Relaxed crystal structures

InAsO4 (Cmcm), relaxed in r2SCAN+rVV10:
{"group": "Cmcm", "cell": {"a": 5.585, "b": 8.082, "c": 6.834}, "sites": [["In", "4a", 0, 0, 0], ["As", "4c", 0, 0.3584, 0.25], ["O", "8f", 0, 0.2566, 0.0382], ["O", "8g", 0.2513, 0.4808, 0.25]]}

InAsO4 (P21/c), relaxed in r2SCAN+rVV10:
{"group": "P2_1/n", "cell": {"a": 6.699, "b": 8.044, "c": 5.531, "beta": 97.09}, "sites": [["In", "4e", 0.1435, 0.4409, 0.7708], ["As", "4e", 0.1359, 0.1885, 0.2584], ["O", "4e", 0.0824, 0.3724, 0.3971], ["O", "4e", 0.2187, 0.2293, 0.9911], ["O", "4e", 0.345, 0.1162, 0.4378], ["O", "4e", 0.9546, 0.0477, 0.2457]]}

GaAsO4 (P21/c), no spin, relaxed in r2SCAN+rVV10:
{"group": "P2_1/n", "cell": {"a": 7.388, "b": 8.007, "c": 4.947, "beta": 104.69}, "sites": [["Ga", "4e", 0.171, 0.4619, 0.7642], ["As", "4e", 0.0714, 0.1992, 0.2192], ["O", "4e", 0.019, 0.3728, 0.3919], ["O", "4e", 0.1319, 0.2629, 0.9323], ["O", "4e", 0.2579, 0.1026, 0.4206], ["O", "4e", 0.8875, 0.0705, 0.149]]}

InAsO4 (P2/c), relaxed in r2SCAN+rVV10:
{"group": "P2/c", "cell": {"a": 4.695, "b": 5.525, "c": 4.947, "beta": 94.73}, "sites": [["In", "2f", 0.5, 0.6827, 0.25], ["As", "2e", 0, 0.1546, 0.25], ["O", "4g", 0.2089, 0.0942, 0.9496], ["O", "4g", 0.2454, 0.3692, 0.3887]]}

InAsO4 (C2/m), relaxed in r2SCAN+rVV10:
{"group": "C2/m", "cell": {"a": 10.11, "b": 9.318, "c": 6.885, "beta": 102.21}, "sites": [["In", "4g", 0.5, 0.193, 0], ["In", "4i", 0.7796, 0.5, 0.6235], ["As", "4h", 0.5, 0.2541, 0.5], ["As", "4i", 0.7267, 0.5, 0.1037], ["O", "8j", 0.5519, 0.1547, 0.3189], ["O", "4i", 0.8562, 0.5, 0.9636], ["O", "8j", 0.6473, 0.3478, 1.0406], ["O", "4i", 0.3112, 0, 0.3377], ["O", "8j", 0.6329, 0.3437, 0.6241]]}

InAsO4 (Pnma), no spin, relaxed in r2SCAN+rVV10:
{"group": "Pnma", "cell": {"a": 9.315, "b": 6.924, "c": 4.899}, "sites": [["In", "4a", 0, 0, 0], ["As", "4c", 0.1808, 0.25, 0.4809], ["O", "4c", 0.1211, 0.25, 0.8102], ["O", "4c", 0.3635, 0.25, 0.4362], ["O", "8d", 0.1276, 0.0419, 0.3416]]}

InAsO4 (Pnma), relaxed in r2SCAN+rVV10:
{"group": "Pnma", "cell": {"a": 9.314, "b": 6.924, "c": 4.9}, "sites": [["In", "4a", 0, 0, 0], ["As", "4c", 0.1808, 0.25, 0.4809], ["O", "4c", 0.121, 0.25, 0.8101], ["O", "4c", 0.3636, 0.25, 0.436], ["O", "8d", 0.1277, 0.0418, 0.3416]]}

In2Mo3O12 (R-3c), relaxed in r2SCAN+rVV10:
{"group": "R-3c", "cell": {"a": 9.642, "c": 24.645}, "sites": [["In", "12c", 0, 0, 0.1419], ["Mo", "18e", 0.2825, 0, 0.25], ["O", "36f", 0.1601, 0.9657, 0.1928], ["O", "36f", 0.1948, 0.1632, 0.0935]]}

InAsO4 (Pbcn), relaxed in r2SCAN+rVV10:
{"group": "Pbcn", "cell": {"a": 4.725, "b": 11.702, "c": 4.746}, "sites": [["In", "4c", 0, 0.1686, 0.25], ["As", "4c", 0, 0.43, 0.25], ["O", "8d", 0.2147, 0.4547, 0.5648], ["O", "8d", 0.2208, 0.3225, 0.1073]]}
